Relaxed structures: MnTa2F12

One point defect at a time was put into a sheet of MnTa2F12: F vacancy (site 6 of 6); Ta vacancy. The perfect cell has 30 atoms. Its lattice was held, and the atoms relaxed.

A sheet of MnTa2F12, spin-polarized, relaxed in r2SCAN:
30
Lattice="-7.6679 4.9472 0 -2.6302 -4.9079 0 0 0 20.6415" pbc="T T F"
F -3.486 -2.373 6.551
F -6.005 2.555 6.551
F -6.947 -0.298 7.146
F -1.798 -0.318 7.146
F -8.704 2.075 7.743
F -3.554 2.056 7.743
Ta -2.52 -1.789 8.005
Ta -5.038 3.139 8.005
F -4.069 -0.78 8.68
F -6.588 4.148 8.68
F -3.202 -3.231 9.177
F -5.721 1.697 9.177
F -6.811 -1.073 9.667
F -1.662 -1.092 9.667
Mn -5.149 0.02 10.321
Mn 0 0 10.321
F -8.636 1.132 10.975
F -3.487 1.112 10.975
F -4.577 -1.658 11.465
F -7.096 3.27 11.465
F -3.711 -4.108 11.961
F -6.229 0.819 11.961
Ta -5.26 -3.099 12.636
Ta -7.779 1.828 12.636
F -6.744 -2.016 12.898
F -1.595 -2.036 12.898
F -3.351 0.338 13.495
F -8.5 0.357 13.495
F -4.293 -2.515 14.09
F -6.812 2.412 14.09

A sheet of MnTa2F12, spin-polarized, relaxed in PBEsol:
30
Lattice="-8.1563 4.9491 0 -2.7859 -4.8914 0 0 0 20.6415" pbc="T T F"
F -3.824 -2.288 6.626
F -6.51 2.633 6.626
F -2.16 -0.175 7.042
F -7.631 -0.146 7.042
F -9.392 2.231 7.448
F -3.921 2.202 7.448
Ta -2.692 -1.692 7.955
Ta -5.377 3.228 7.955
F -9.659 -0.72 8.833
F -4.188 -0.749 8.833
F -3.19 -3.183 9.164
F -5.876 1.737 9.164
F -7.102 -0.988 9.501
F -1.63 -1.017 9.501
Mn -5.471 0.029 10.321
Mn 0 0 10.321
F -3.841 1.046 11.141
F -9.312 1.075 11.141
F -5.067 -1.68 11.477
F -7.752 3.241 11.477
F -6.754 0.807 11.808
F -1.283 0.778 11.808
Ta -5.565 -3.171 12.687
Ta -8.25 1.75 12.687
F -1.55 -2.173 13.194
F -7.021 -2.144 13.194
F -8.782 0.232 13.6
F -3.311 0.203 13.6
F -4.433 -2.575 14.016
F -7.118 2.345 14.016

A sheet of MnTa2F12, spin-polarized, relaxed in r2SCAN+rVV10:
30
Lattice="-7.4161 4.9209 0 -2.5387 -4.8738 0 0 0 20.6415" pbc="T T F"
F -3.36 -2.395 6.542
F -5.798 2.502 6.542
F -1.656 -0.363 7.193
F -6.633 -0.339 7.193
F -8.38 1.995 7.842
F -3.402 1.971 7.842
Ta -2.44 -1.816 8.028
Ta -4.879 3.081 8.028
F -3.994 -0.776 8.63
F -6.433 4.121 8.63
F -3.188 -3.228 9.189
F -5.627 1.669 9.189
F -6.636 -1.095 9.724
F -1.658 -1.119 9.724
Mn -4.977 0.024 10.321
Mn 0 0 10.321
F -3.319 1.142 10.917
F -8.296 1.166 10.917
F -4.328 -1.622 11.452
F -6.767 3.275 11.452
F -3.522 -4.074 12.011
F -5.961 0.823 12.011
Ta -5.076 -3.034 12.614
Ta -7.514 1.863 12.614
F -6.552 -1.924 12.8
F -1.575 -1.948 12.8
F -8.299 0.41 13.448
F -3.321 0.386 13.448
F -4.156 -2.455 14.1
F -6.595 2.442 14.1

A neutral F vacancy (site 6 of 6) in a sheet of MnTa2F12, 30-atom cell, spin-polarized, relaxed in r2SCAN:
29
Lattice="-7.6679 4.9472 0 -2.6302 -4.9079 0 0 0 20.6415" pbc="T T F"
F -2.936 -0.801 6.414
F -5.976 2.487 6.613
F -1.749 -3.159 7.017
F -6.977 -0.303 7.21
F -3.481 2.067 7.752
Ta -2.607 -1.797 7.935
Ta -5.003 3.096 8.055
F -4.105 -0.762 8.743
F -6.583 4.07 8.711
F -3.099 -3.27 9.21
F -5.671 1.645 9.214
F -1.693 -1.122 9.562
F -6.805 -1.12 9.725
Mn -0.027 -0.05 10.323
Mn -5.131 -0.036 10.395
F -8.622 1.034 10.992
F -3.484 1.082 11.048
F -4.561 -1.709 11.547
F -7.141 3.209 11.456
F -3.711 -4.184 11.991
F -6.227 0.784 12.011
Ta -7.804 1.774 12.65
Ta -5.234 -3.161 12.708
F -1.639 -2.109 12.876
F -6.705 -2.071 13.009
F -8.51 0.31 13.53
F -3.331 0.272 13.555
F -6.858 2.405 14.098
F -4.236 -2.613 14.155

A neutral F vacancy (site 6 of 6) in a sheet of MnTa2F12, 30-atom cell, spin-polarized, relaxed in PBEsol:
29
Lattice="-8.1563 4.9491 0 -2.7859 -4.8914 0 0 0 20.6415" pbc="T T F"
F -3.503 -0.819 6.422
F -6.411 2.575 6.653
F -2.247 -3.155 6.827
F -7.646 -0.12 7.125
F -3.795 2.272 7.496
Ta -2.846 -1.752 7.871
Ta -5.32 3.208 8.003
F -6.86 4.104 8.845
F -4.22 -0.761 8.919
F -1.66 -0.856 9.174
F -5.808 1.696 9.175
F -2.884 -3.136 9.321
F -7.105 -1.003 9.579
Mn -0.04 -0.066 10.29
Mn -5.455 -0.006 10.395
F -3.86 1.065 11.197
F -8.051 3.035 11.25
F -9.322 0.669 11.383
F -5.049 -1.71 11.575
F -1.316 0.7 11.788
F -6.726 0.813 11.861
Ta -8.271 1.702 12.712
Ta -2.756 1.661 12.744
F -1.673 -2.36 13.175
F -6.969 -2.204 13.327
F -3.305 0.118 13.608
F -7.154 2.718 13.774
F -8.454 0.341 13.943
F -4.369 -2.717 14.071

A neutral F vacancy (site 6 of 6) in a sheet of MnTa2F12, 30-atom cell, spin-polarized, relaxed in r2SCAN+rVV10:
29
Lattice="-7.4161 4.9209 0 -2.5387 -4.8738 0 0 0 20.6415" pbc="T T F"
F -2.646 -0.788 6.461
F -5.807 2.419 6.595
F -6.694 -0.364 7.232
F -8.88 1.792 7.194
F -3.366 1.959 7.84
Ta -2.462 -1.792 8
Ta -4.875 3.024 8.064
F -4.033 -0.775 8.674
F -6.465 4.025 8.657
F -3.079 -3.277 9.207
F -5.612 1.602 9.217
F -1.718 -1.148 9.722
F -6.654 -1.151 9.763
Mn -7.436 4.875 10.341
Mn -4.975 -0.047 10.371
F -8.283 1.093 10.932
F -3.327 1.097 10.965
F -4.33 -1.685 11.51
F -6.791 3.221 11.463
F -3.532 -4.147 12.047
F -5.959 0.775 12.049
Ta -7.526 1.806 12.633
Ta -5.077 -3.1 12.666
F -1.598 -2.017 12.804
F -6.546 -1.983 12.869
F -3.328 0.317 13.491
F -8.308 0.353 13.468
F -6.619 2.403 14.118
F -4.144 -2.54 14.151
